Relaxed structures from a DFT study of the reaction Br* + H* → HBr(g) (recombinative desorption) at two neighbouring rebonded atoms at a step's foot (Si-Br and Ge-H) on otherwise Cl-covered Si(001)-2×1 with rebonded SB steps

They can include metastable forms and reference structures, such as a clean host or a free molecule. Learned potentials proposed many of the starting structures, and made any amorphous part.

A slab (BrCl26GeH65Si203), relaxed in r2SCAN+rVV10 with the first 128 atoms held:
296
Lattice="15.3748 0 0 0 30.7495 0 0 0 22.5" pbc="T T F"
H 1.922 0.789 6
H 5.766 0.789 6
H 9.609 0.789 6
H 13.453 0.789 6
H 1.922 3.055 6
H 5.766 3.055 6
H 9.609 3.055 6
H 13.453 3.055 6
H 1.922 4.633 6
H 5.766 4.633 6
H 9.609 4.633 6
H 13.453 4.633 6
H 1.922 6.899 6
H 5.766 6.899 6
H 9.609 6.899 6
H 13.453 6.899 6
H 1.922 8.476 6
H 5.766 8.476 6
H 9.609 8.476 6
H 13.453 8.476 6
H 1.922 10.742 6
H 5.766 10.742 6
H 9.609 10.742 6
H 13.453 10.742 6
H 1.922 12.32 6
H 5.766 12.32 6
H 9.609 12.32 6
H 13.453 12.32 6
H 1.922 14.586 6
H 5.766 14.586 6
H 9.609 14.586 6
H 13.453 14.586 6
H 1.922 16.164 6
H 5.766 16.164 6
H 9.609 16.164 6
H 13.453 16.164 6
H 1.922 18.43 6
H 5.766 18.43 6
H 9.609 18.43 6
H 13.453 18.43 6
H 1.922 20.007 6
H 5.766 20.007 6
H 9.609 20.007 6
H 13.453 20.007 6
H 1.922 22.273 6
H 5.766 22.273 6
H 9.609 22.273 6
H 13.453 22.273 6
H 1.922 23.851 6
H 5.766 23.851 6
H 9.609 23.851 6
H 13.453 23.851 6
H 1.922 26.117 6
H 5.766 26.117 6
H 9.609 26.117 6
H 13.453 26.117 6
H 1.922 27.695 6
H 5.766 27.695 6
H 9.609 27.695 6
H 13.453 27.695 6
H 1.922 29.961 6
H 5.766 29.961 6
H 9.609 29.961 6
H 13.453 29.961 6
Si 1.922 1.922 6.968
Si 5.766 1.922 6.968
Si 9.609 1.922 6.968
Si 13.453 1.922 6.968
Si 1.922 5.766 6.968
Si 5.766 5.766 6.968
Si 9.609 5.766 6.968
Si 13.453 5.766 6.968
Si 1.922 9.609 6.968
Si 5.766 9.609 6.968
Si 9.609 9.609 6.968
Si 13.453 9.609 6.968
Si 1.922 13.453 6.968
Si 5.766 13.453 6.968
Si 9.609 13.453 6.968
Si 13.453 13.453 6.968
Si 1.922 17.297 6.968
Si 5.766 17.297 6.968
Si 9.609 17.297 6.968
Si 13.453 17.297 6.968
Si 1.922 21.14 6.968
Si 5.766 21.14 6.968
Si 9.609 21.14 6.968
Si 13.453 21.14 6.968
Si 1.922 24.984 6.968
Si 5.766 24.984 6.968
Si 9.609 24.984 6.968
Si 13.453 24.984 6.968
Si 1.922 28.828 6.968
Si 5.766 28.828 6.968
Si 9.609 28.828 6.968
Si 13.453 28.828 6.968
Si 0 1.922 8.327
Si 3.844 1.922 8.327
Si 7.687 1.922 8.327
Si 11.531 1.922 8.327
Si 0 5.766 8.327
Si 3.844 5.766 8.327
Si 7.687 5.766 8.327
Si 11.531 5.766 8.327
Si 0 9.609 8.327
Si 3.844 9.609 8.327
Si 7.687 9.609 8.327
Si 11.531 9.609 8.327
Si 0 13.453 8.327
Si 3.844 13.453 8.327
Si 7.687 13.453 8.327
Si 11.531 13.453 8.327
Si 0 17.297 8.327
Si 3.844 17.297 8.327
Si 7.687 17.297 8.327
Si 11.531 17.297 8.327
Si 0 21.14 8.327
Si 3.844 21.14 8.327
Si 7.687 21.14 8.327
Si 11.531 21.14 8.327
Si 0 24.984 8.327
Si 3.844 24.984 8.327
Si 7.687 24.984 8.327
Si 11.531 24.984 8.327
Si 0 28.828 8.327
Si 3.844 28.828 8.327
Si 7.687 28.828 8.327
Si 11.531 28.828 8.327
Si 0 3.843 9.632
Si 3.844 3.844 9.632
Si 7.687 3.843 9.632
Si 11.531 3.844 9.632
Si 3.861 11.527 9.621
Si 7.671 11.529 9.62
Si 11.549 11.528 9.619
Si 15.359 11.529 9.619
Si 3.86 26.909 9.619
Si 7.671 26.909 9.619
Si 11.547 26.909 9.619
Si 15.358 26.909 9.619
Si 3.868 15.381 9.669
Si 7.663 15.381 9.669
Si 11.556 15.381 9.669
Si 15.35 15.381 9.669
Si 3.876 19.219 9.708
Si 7.654 19.219 9.708
Si 11.563 19.219 9.708
Si 15.342 19.218 9.708
Si 3.867 23.056 9.669
Si 7.663 23.056 9.669
Si 11.555 23.056 9.669
Si 15.35 23.056 9.669
Si -0.001 7.719 9.788
Si 3.846 7.719 9.79
Si 7.684 7.719 9.788
Si 11.533 7.719 9.789
Si 3.846 30.717 9.789
Si 7.686 30.718 9.789
Si 11.533 30.717 9.789
Si 15.372 30.718 9.789
Si 1.922 11.514 10.886
Si 9.61 11.515 10.882
Si 1.922 26.921 10.885
Si 9.609 26.921 10.885
Si 1.922 3.843 10.953
Si 5.766 3.843 10.954
Si 9.609 3.843 10.953
Si 13.453 3.842 10.953
Si 5.766 11.584 10.962
Si 13.455 11.584 10.958
Si 1.922 15.389 10.954
Si 9.61 15.388 10.954
Si 1.921 19.218 11.003
Si 9.609 19.219 11.002
Si 1.921 23.048 10.954
Si 9.609 23.048 10.954
Si 13.453 26.85 10.957
Si 5.765 26.85 10.957
Si 5.765 15.429 11.071
Si 13.453 15.426 11.072
Si 5.765 23.008 11.071
Si 13.452 23.008 11.071
Si 1.923 7.766 11.225
Si 5.766 7.784 11.237
Si 9.607 7.766 11.223
Si 13.455 7.783 11.233
Si 5.765 19.219 11.167
Si 13.452 19.218 11.167
Si 1.922 30.67 11.224
Si 5.766 30.652 11.234
Si 9.61 30.669 11.224
Si 13.453 30.652 11.235
Si 1.922 13.417 12.187
Si 9.611 13.416 12.187
Si 1.921 25.019 12.187
Si 9.609 25.019 12.186
Si 5.764 13.475 12.342
Si 13.452 13.472 12.344
Si 1.921 17.276 12.308
Si 9.608 17.276 12.307
Si 1.921 21.161 12.308
Si 9.609 21.161 12.308
Si 5.765 24.962 12.341
Si 13.453 24.962 12.342
Si 1.922 1.991 12.424
Si 5.765 1.984 12.422
Si 9.61 1.99 12.424
Si 13.453 1.985 12.423
Si 1.922 5.695 12.424
Si 5.765 5.701 12.423
Si 9.607 5.696 12.423
Si 13.454 5.701 12.42
Si 1.926 9.844 12.526
Si 9.597 9.846 12.513
Si 13.466 9.871 12.543
Si 5.765 17.275 12.546
Si 13.452 17.274 12.547
Si 5.765 21.162 12.547
Si 13.452 21.162 12.547
Si 1.921 28.591 12.524
Si 5.765 28.563 12.547
Si 9.609 28.591 12.524
Si 13.452 28.563 12.547
Si 5.763 9.872 12.557
Si -0.001 2.629 13.632
Si 3.845 2.629 13.632
Si 7.685 2.626 13.631
Si 11.532 2.632 13.632
Si -0.001 5.056 13.631
Si 3.845 5.056 13.633
Si 7.686 5.052 13.631
Si 11.532 5.059 13.627
Si 0.053 13.129 13.583
Si 3.792 13.132 13.584
Si 7.739 13.134 13.58
Si 11.479 13.146 13.589
Si 0.051 25.305 13.584
Si 3.791 25.305 13.583
Si 7.738 25.306 13.583
Si 11.479 25.307 13.583
Si 0.022 10.625 13.731
Si 3.823 10.629 13.739
Si 7.709 10.63 13.727
Si 0.019 27.81 13.735
Si 3.824 27.809 13.735
Si 7.706 27.809 13.735
Si 11.512 27.81 13.735
Ge 11.51 10.61 13.79
Si 0.103 17.18 13.8
Si 3.739 17.18 13.801
Si 7.791 17.182 13.799
Si 11.425 17.186 13.801
Si 0.104 21.255 13.801
Si 3.739 21.256 13.801
Si 7.791 21.258 13.8
Si 11.426 21.259 13.801
Si 0.701 15.065 14.903
Si 3.141 15.067 14.904
Si 8.387 15.069 14.904
Si 10.827 15.077 14.905
Si 0.701 23.37 14.904
Si 3.142 23.37 14.904
Si 8.388 23.371 14.904
Si 10.829 23.373 14.905
Si 0.704 19.217 14.979
Si 3.136 19.218 14.978
Si 8.391 19.22 14.977
Si 10.824 19.222 14.977
H 11.498 10.093 15.232
Cl 0.001 1.914 15.565
Cl 3.844 1.912 15.564
Cl 7.686 1.909 15.563
Cl 11.531 1.92 15.566
Cl 0 5.773 15.564
Cl 3.843 5.775 15.565
Cl 7.686 5.756 15.569
Cl 11.531 5.786 15.559
Cl 3.81 9.939 15.685
Cl 15.352 9.936 15.68
Cl 0.017 28.501 15.679
Cl 3.825 28.501 15.679
Cl 7.704 28.502 15.68
Cl 11.513 28.502 15.679
Br 7.793 9.88 15.831
Cl 0.04 15.088 16.857
Cl 3.8 15.091 16.859
Cl 7.723 15.091 16.857
Cl 11.482 15.102 16.862
Cl 0.032 19.218 16.929
Cl 3.805 19.219 16.928
Cl 7.72 19.219 16.927
Cl 11.494 19.222 16.928
Cl 0.041 23.345 16.858
Cl 3.8 23.346 16.857
Cl 7.728 23.347 16.858
Cl 11.488 23.348 16.858

A slab (Cl26GeH64Si203), relaxed in r2SCAN+rVV10 with the first 128 atoms held:
294
Lattice="15.3748 0 0 0 30.7495 0 0 0 22.5" pbc="T T F"
H 1.922 0.789 6
H 5.766 0.789 6
H 9.609 0.789 6
H 13.453 0.789 6
H 1.922 3.055 6
H 5.766 3.055 6
H 9.609 3.055 6
H 13.453 3.055 6
H 1.922 4.633 6
H 5.766 4.633 6
H 9.609 4.633 6
H 13.453 4.633 6
H 1.922 6.899 6
H 5.766 6.899 6
H 9.609 6.899 6
H 13.453 6.899 6
H 1.922 8.476 6
H 5.766 8.476 6
H 9.609 8.476 6
H 13.453 8.476 6
H 1.922 10.742 6
H 5.766 10.742 6
H 9.609 10.742 6
H 13.453 10.742 6
H 1.922 12.32 6
H 5.766 12.32 6
H 9.609 12.32 6
H 13.453 12.32 6
H 1.922 14.586 6
H 5.766 14.586 6
H 9.609 14.586 6
H 13.453 14.586 6
H 1.922 16.164 6
H 5.766 16.164 6
H 9.609 16.164 6
H 13.453 16.164 6
H 1.922 18.43 6
H 5.766 18.43 6
H 9.609 18.43 6
H 13.453 18.43 6
H 1.922 20.007 6
H 5.766 20.007 6
H 9.609 20.007 6
H 13.453 20.007 6
H 1.922 22.273 6
H 5.766 22.273 6
H 9.609 22.273 6
H 13.453 22.273 6
H 1.922 23.851 6
H 5.766 23.851 6
H 9.609 23.851 6
H 13.453 23.851 6
H 1.922 26.117 6
H 5.766 26.117 6
H 9.609 26.117 6
H 13.453 26.117 6
H 1.922 27.695 6
H 5.766 27.695 6
H 9.609 27.695 6
H 13.453 27.695 6
H 1.922 29.961 6
H 5.766 29.961 6
H 9.609 29.961 6
H 13.453 29.961 6
Si 1.922 1.922 6.968
Si 5.766 1.922 6.968
Si 9.609 1.922 6.968
Si 13.453 1.922 6.968
Si 1.922 5.766 6.968
Si 5.766 5.766 6.968
Si 9.609 5.766 6.968
Si 13.453 5.766 6.968
Si 1.922 9.609 6.968
Si 5.766 9.609 6.968
Si 9.609 9.609 6.968
Si 13.453 9.609 6.968
Si 1.922 13.453 6.968
Si 5.766 13.453 6.968
Si 9.609 13.453 6.968
Si 13.453 13.453 6.968
Si 1.922 17.297 6.968
Si 5.766 17.297 6.968
Si 9.609 17.297 6.968
Si 13.453 17.297 6.968
Si 1.922 21.14 6.968
Si 5.766 21.14 6.968
Si 9.609 21.14 6.968
Si 13.453 21.14 6.968
Si 1.922 24.984 6.968
Si 5.766 24.984 6.968
Si 9.609 24.984 6.968
Si 13.453 24.984 6.968
Si 1.922 28.828 6.968
Si 5.766 28.828 6.968
Si 9.609 28.828 6.968
Si 13.453 28.828 6.968
Si 0 1.922 8.327
Si 3.844 1.922 8.327
Si 7.687 1.922 8.327
Si 11.531 1.922 8.327
Si 0 5.766 8.327
Si 3.844 5.766 8.327
Si 7.687 5.766 8.327
Si 11.531 5.766 8.327
Si 0 9.609 8.327
Si 3.844 9.609 8.327
Si 7.687 9.609 8.327
Si 11.531 9.609 8.327
Si 0 13.453 8.327
Si 3.844 13.453 8.327
Si 7.687 13.453 8.327
Si 11.531 13.453 8.327
Si 0 17.297 8.327
Si 3.844 17.297 8.327
Si 7.687 17.297 8.327
Si 11.531 17.297 8.327
Si 0 21.14 8.327
Si 3.844 21.14 8.327
Si 7.687 21.14 8.327
Si 11.531 21.14 8.327
Si 0 24.984 8.327
Si 3.844 24.984 8.327
Si 7.687 24.984 8.327
Si 11.531 24.984 8.327
Si 0 28.828 8.327
Si 3.844 28.828 8.327
Si 7.687 28.828 8.327
Si 11.531 28.828 8.327
Si 0.001 3.843 9.632
Si 3.844 3.844 9.632
Si 7.684 3.843 9.631
Si 11.53 3.843 9.632
Si 0 11.529 9.614
Si 3.87 11.53 9.615
Si 7.684 11.521 9.641
Si 11.54 11.527 9.625
Si 3.86 26.909 9.619
Si 7.671 26.909 9.619
Si 11.547 26.909 9.619
Si 15.358 26.909 9.619
Si 3.871 15.381 9.668
Si 7.659 15.383 9.669
Si 11.554 15.381 9.668
Si 15.355 15.383 9.666
Si 3.875 19.219 9.707
Si 7.653 19.219 9.707
Si 11.563 19.219 9.708
Si 15.342 19.219 9.709
Si 3.867 23.056 9.669
Si 7.662 23.056 9.669
Si 11.555 23.056 9.669
Si 15.35 23.056 9.669
Si 0.006 7.715 9.78
Si 3.848 7.72 9.79
Si 7.671 7.715 9.786
Si 11.521 7.721 9.79
Si 3.845 30.717 9.788
Si 7.685 30.718 9.789
Si 11.533 30.717 9.789
Si 15.373 30.718 9.789
Si 9.607 3.838 10.95
Si 1.933 11.514 10.884
Si 9.632 11.513 10.947
Si 13.456 11.602 10.938
Si 1.922 26.921 10.885
Si 9.609 26.922 10.884
Si 1.922 3.843 10.953
Si 5.764 3.846 10.955
Si 13.453 3.839 10.951
Si 5.768 11.58 10.961
Si 1.925 15.389 10.953
Si 9.606 15.399 10.952
Si 1.922 19.218 11.003
Si 9.607 19.223 11
Si 1.921 23.047 10.954
Si 9.608 23.05 10.953
Si 5.765 26.85 10.957
Si 13.453 26.85 10.957
Si 5.766 15.424 11.075
Si 13.456 15.442 11.063
Si 5.765 23.008 11.071
Si 13.453 23.009 11.071
Si 1.922 7.766 11.223
Si 5.761 7.802 11.243
Si 9.59 7.76 11.224
Si 13.455 7.764 11.208
Si 5.764 19.219 11.166
Si 13.452 19.221 11.167
Si 1.922 30.669 11.224
Si 5.765 30.653 11.234
Si 9.609 30.669 11.224
Si 13.452 30.652 11.234
Si 1.934 13.417 12.183
Si 9.586 13.444 12.204
Si 1.921 25.019 12.186
Si 9.609 25.02 12.186
Si 5.778 13.468 12.342
Si 13.471 13.489 12.33
Si 1.923 17.276 12.308
Si 9.602 17.284 12.308
Si 1.921 21.161 12.308
Si 9.607 21.164 12.308
Si 5.765 24.962 12.341
Si 13.452 24.963 12.342
Si 1.921 1.99 12.424
Si 5.763 1.985 12.421
Si 9.607 1.99 12.425
Si 13.452 1.984 12.424
Si 1.922 5.696 12.423
Si 5.763 5.709 12.418
Si 9.6 5.69 12.419
Si 13.454 5.697 12.419
Si 1.924 9.843 12.525
Si 13.49 9.847 12.496
Si 5.764 17.275 12.544
Si 13.453 17.279 12.549
Si 5.764 21.163 12.546
Si 13.452 21.165 12.548
Si 1.922 28.591 12.524
Si 5.765 28.564 12.547
Si 9.609 28.592 12.523
Si 13.453 28.563 12.547
Si 9.413 9.791 12.584
Si 5.804 9.887 12.557
Ge 11.449 10.682 13.486
Si 3.844 2.631 13.631
Si 7.682 2.628 13.632
Si 11.53 2.632 13.63
Si 15.373 2.629 13.632
Si 0 5.055 13.63
Si 3.846 5.057 13.63
Si 7.678 5.054 13.63
Si 11.528 5.059 13.622
Si 0.06 13.137 13.577
Si 3.801 13.123 13.581
Si 7.735 13.099 13.602
Si 11.486 13.23 13.558
Si 0.051 25.305 13.583
Si 3.791 25.305 13.583
Si 7.738 25.307 13.582
Si 11.479 25.308 13.582
Si 0.018 10.638 13.722
Si 3.839 10.613 13.721
Si 0.019 27.809 13.735
Si 3.824 27.809 13.735
Si 7.706 27.81 13.735
Si 11.511 27.81 13.735
Si 0.105 17.181 13.801
Si 3.74 17.179 13.801
Si 7.786 17.186 13.802
Si 11.422 17.202 13.798
Si 0.104 21.257 13.801
Si 3.739 21.256 13.801
Si 7.789 21.262 13.8
Si 11.425 21.265 13.8
Si 7.636 10.554 13.97
Si 0.707 15.068 14.903
Si 3.148 15.059 14.9
Si 8.358 15.061 14.894
Si 10.8 15.113 14.92
Si 0.701 23.372 14.905
Si 3.142 23.371 14.904
Si 8.387 23.375 14.904
Si 10.828 23.377 14.905
Si 0.707 19.219 14.978
Si 3.139 19.217 14.977
Si 8.387 19.225 14.978
Si 10.819 19.234 14.979
Cl -0.001 1.915 15.566
Cl 3.843 1.916 15.565
Cl 7.685 1.912 15.565
Cl 11.53 1.926 15.567
Cl 3.842 5.769 15.565
Cl 7.687 5.769 15.564
Cl 11.53 5.784 15.555
Cl 15.372 5.772 15.564
Cl 3.837 9.928 15.673
Cl 15.328 9.94 15.666
Cl 0.017 28.5 15.68
Cl 3.826 28.5 15.68
Cl 7.705 28.501 15.68
Cl 11.513 28.503 15.679
Cl 0.043 15.086 16.856
Cl 3.798 15.089 16.858
Cl 7.708 15.107 16.855
Cl 11.47 15.123 16.869
Cl 0.034 19.218 16.928
Cl 3.808 19.218 16.928
Cl 7.718 19.227 16.928
Cl 11.494 19.228 16.928
Cl 0.043 23.347 16.859
Cl 3.8 23.346 16.858
Cl 11.487 23.35 16.858
Cl 7.728 23.35 16.858

A slab (Cl26GeH64Si203), relaxed in r2SCAN+rVV10 with the first 128 atoms held:
294
Lattice="15.3748 0 0 0 30.7495 0 0 0 22.5" pbc="T T F"
H 1.922 0.789 6
H 5.766 0.789 6
H 9.609 0.789 6
H 13.453 0.789 6
H 1.922 3.055 6
H 5.766 3.055 6
H 9.609 3.055 6
H 13.453 3.055 6
H 1.922 4.633 6
H 5.766 4.633 6
H 9.609 4.633 6
H 13.453 4.633 6
H 1.922 6.899 6
H 5.766 6.899 6
H 9.609 6.899 6
H 13.453 6.899 6
H 1.922 8.476 6
H 5.766 8.476 6
H 9.609 8.476 6
H 13.453 8.476 6
H 1.922 10.742 6
H 5.766 10.742 6
H 9.609 10.742 6
H 13.453 10.742 6
H 1.922 12.32 6
H 5.766 12.32 6
H 9.609 12.32 6
H 13.453 12.32 6
H 1.922 14.586 6
H 5.766 14.586 6
H 9.609 14.586 6
H 13.453 14.586 6
H 1.922 16.164 6
H 5.766 16.164 6
H 9.609 16.164 6
H 13.453 16.164 6
H 1.922 18.43 6
H 5.766 18.43 6
H 9.609 18.43 6
H 13.453 18.43 6
H 1.922 20.007 6
H 5.766 20.007 6
H 9.609 20.007 6
H 13.453 20.007 6
H 1.922 22.273 6
H 5.766 22.273 6
H 9.609 22.273 6
H 13.453 22.273 6
H 1.922 23.851 6
H 5.766 23.851 6
H 9.609 23.851 6
H 13.453 23.851 6
H 1.922 26.117 6
H 5.766 26.117 6
H 9.609 26.117 6
H 13.453 26.117 6
H 1.922 27.695 6
H 5.766 27.695 6
H 9.609 27.695 6
H 13.453 27.695 6
H 1.922 29.961 6
H 5.766 29.961 6
H 9.609 29.961 6
H 13.453 29.961 6
Si 1.922 1.922 6.968
Si 5.766 1.922 6.968
Si 9.609 1.922 6.968
Si 13.453 1.922 6.968
Si 1.922 5.766 6.968
Si 5.766 5.766 6.968
Si 9.609 5.766 6.968
Si 13.453 5.766 6.968
Si 1.922 9.609 6.968
Si 5.766 9.609 6.968
Si 9.609 9.609 6.968
Si 13.453 9.609 6.968
Si 1.922 13.453 6.968
Si 5.766 13.453 6.968
Si 9.609 13.453 6.968
Si 13.453 13.453 6.968
Si 1.922 17.297 6.968
Si 5.766 17.297 6.968
Si 9.609 17.297 6.968
Si 13.453 17.297 6.968
Si 1.922 21.14 6.968
Si 5.766 21.14 6.968
Si 9.609 21.14 6.968
Si 13.453 21.14 6.968
Si 1.922 24.984 6.968
Si 5.766 24.984 6.968
Si 9.609 24.984 6.968
Si 13.453 24.984 6.968
Si 1.922 28.828 6.968
Si 5.766 28.828 6.968
Si 9.609 28.828 6.968
Si 13.453 28.828 6.968
Si 0 1.922 8.327
Si 3.844 1.922 8.327
Si 7.687 1.922 8.327
Si 11.531 1.922 8.327
Si 0 5.766 8.327
Si 3.844 5.766 8.327
Si 7.687 5.766 8.327
Si 11.531 5.766 8.327
Si 0 9.609 8.327
Si 3.844 9.609 8.327
Si 7.687 9.609 8.327
Si 11.531 9.609 8.327
Si 0 13.453 8.327
Si 3.844 13.453 8.327
Si 7.687 13.453 8.327
Si 11.531 13.453 8.327
Si 0 17.297 8.327
Si 3.844 17.297 8.327
Si 7.687 17.297 8.327
Si 11.531 17.297 8.327
Si 0 21.14 8.327
Si 3.844 21.14 8.327
Si 7.687 21.14 8.327
Si 11.531 21.14 8.327
Si 0 24.984 8.327
Si 3.844 24.984 8.327
Si 7.687 24.984 8.327
Si 11.531 24.984 8.327
Si 0 28.828 8.327
Si 3.844 28.828 8.327
Si 7.687 28.828 8.327
Si 11.531 28.828 8.327
Si 0 3.843 9.632
Si 3.843 3.843 9.632
Si 7.687 3.843 9.632
Si 11.531 3.843 9.632
Si 3.858 11.528 9.617
Si 7.68 11.527 9.627
Si 11.547 11.526 9.626
Si 15.358 11.529 9.62
Si 3.86 26.909 9.619
Si 7.671 26.909 9.619
Si 11.547 26.909 9.619
Si 15.358 26.909 9.619
Si 3.867 15.381 9.668
Si 7.662 15.382 9.668
Si 11.556 15.381 9.669
Si 15.351 15.382 9.668
Si 3.875 19.219 9.708
Si 7.654 19.219 9.708
Si 11.563 19.219 9.708
Si 15.342 19.219 9.708
Si 3.868 23.056 9.669
Si 7.662 23.056 9.669
Si 11.555 23.056 9.669
Si 15.35 23.056 9.669
Si 0.001 7.717 9.785
Si 3.845 7.719 9.788
Si 7.683 7.718 9.786
Si 11.533 7.72 9.79
Si 3.845 30.717 9.789
Si 7.685 30.717 9.789
Si 11.533 30.717 9.789
Si 15.373 30.717 9.789
Si 1.922 11.513 10.885
Si 9.616 11.508 10.911
Si 1.922 26.921 10.885
Si 9.609 26.921 10.884
Si 1.922 3.842 10.953
Si 5.765 3.842 10.953
Si 9.609 3.839 10.951
Si 13.453 3.841 10.953
Si 5.766 11.586 10.954
Si 13.451 11.584 10.962
Si 1.922 15.389 10.953
Si 9.608 15.392 10.953
Si 1.921 19.218 11.003
Si 9.608 19.22 11.001
Si 1.921 23.047 10.954
Si 9.609 23.049 10.953
Si 13.453 26.85 10.957
Si 5.765 26.85 10.957
Si 5.765 15.431 11.07
Si 13.455 15.429 11.071
Si 5.765 23.008 11.071
Si 13.453 23.008 11.071
Si 1.923 7.766 11.224
Si 5.765 7.783 11.231
Si 9.604 7.762 11.223
Si 13.458 7.78 11.228
Si 5.764 19.22 11.166
Si 13.453 19.219 11.167
Si 1.922 30.669 11.224
Si 5.765 30.652 11.234
Si 9.609 30.669 11.224
Si 13.453 30.652 11.234
Si 1.922 13.416 12.184
Si 9.617 13.425 12.192
Si 1.921 25.019 12.186
Si 9.609 25.019 12.186
Si 5.76 13.476 12.337
Si 13.459 13.476 12.343
Si 1.921 17.275 12.308
Si 9.607 17.279 12.307
Si 1.921 21.16 12.308
Si 9.608 21.163 12.308
Si 5.765 24.962 12.341
Si 13.453 24.962 12.341
Si 1.922 1.99 12.424
Si 5.765 1.984 12.422
Si 9.609 1.989 12.425
Si 13.453 1.984 12.423
Si 1.922 5.695 12.423
Si 5.764 5.701 12.421
Si 9.608 5.692 12.419
Si 13.455 5.7 12.418
Si 1.927 9.843 12.526
Si 9.588 9.819 12.545
Si 5.76 9.869 12.542
Si 13.472 9.859 12.536
Si 5.764 17.277 12.546
Si 13.453 17.275 12.547
Si 5.764 21.163 12.546
Si 13.452 21.163 12.547
Si 1.922 28.591 12.524
Si 5.765 28.563 12.547
Si 9.609 28.591 12.523
Si 13.453 28.563 12.547
Si -0.001 2.629 13.632
Si 3.845 2.629 13.632
Si 7.685 2.628 13.632
Si 11.533 2.63 13.632
Si -0.001 5.055 13.631
Si 3.845 5.055 13.631
Si 7.685 5.054 13.628
Si 11.533 5.057 13.625
Si 0.056 13.127 13.582
Si 3.791 13.131 13.581
Si 7.738 13.144 13.573
Si 11.486 13.18 13.588
Si 0.051 25.305 13.583
Si 3.791 25.305 13.583
Si 7.738 25.307 13.582
Si 11.479 25.308 13.582
Si 0.024 10.621 13.726
Si 3.828 10.628 13.73
Si 7.692 10.647 13.688
Si 0.019 27.808 13.735
Si 3.824 27.808 13.735
Si 7.706 27.809 13.735
Si 11.512 27.81 13.735
Ge 11.519 10.613 13.797
Si 0.104 17.179 13.801
Si 3.739 17.18 13.801
Si 7.789 17.187 13.799
Si 11.425 17.197 13.8
Si 0.104 21.256 13.801
Si 3.739 21.257 13.801
Si 7.79 21.261 13.8
Si 11.426 21.264 13.8
Si 0.702 15.063 14.903
Si 3.142 15.065 14.903
Si 8.386 15.076 14.905
Si 10.827 15.096 14.909
Si 0.701 23.371 14.904
Si 3.142 23.371 14.904
Si 8.388 23.374 14.904
Si 10.829 23.376 14.904
Si 0.705 19.218 14.978
Si 3.137 19.218 14.978
Si 8.391 19.224 14.977
Si 10.823 19.231 14.977
Cl 0 1.913 15.565
Cl 3.844 1.914 15.565
Cl 7.687 1.916 15.566
Cl 11.531 1.92 15.567
Cl -0.001 5.769 15.564
Cl 3.843 5.77 15.565
Cl 7.687 5.772 15.562
Cl 11.531 5.778 15.559
Cl 3.857 9.939 15.679
Cl 15.366 9.933 15.676
Cl 0.018 28.499 15.68
Cl 3.826 28.5 15.68
Cl 7.705 28.501 15.68
Cl 11.513 28.501 15.679
Cl 0.044 15.088 16.858
Cl 3.8 15.09 16.858
Cl 7.723 15.1 16.858
Cl 11.482 15.12 16.865
Cl 0.034 19.218 16.928
Cl 3.809 19.218 16.928
Cl 7.72 19.223 16.927
Cl 11.495 19.226 16.927
Cl 0.042 23.347 16.858
Cl 3.8 23.347 16.858
Cl 7.729 23.349 16.858
Cl 11.487 23.349 16.858
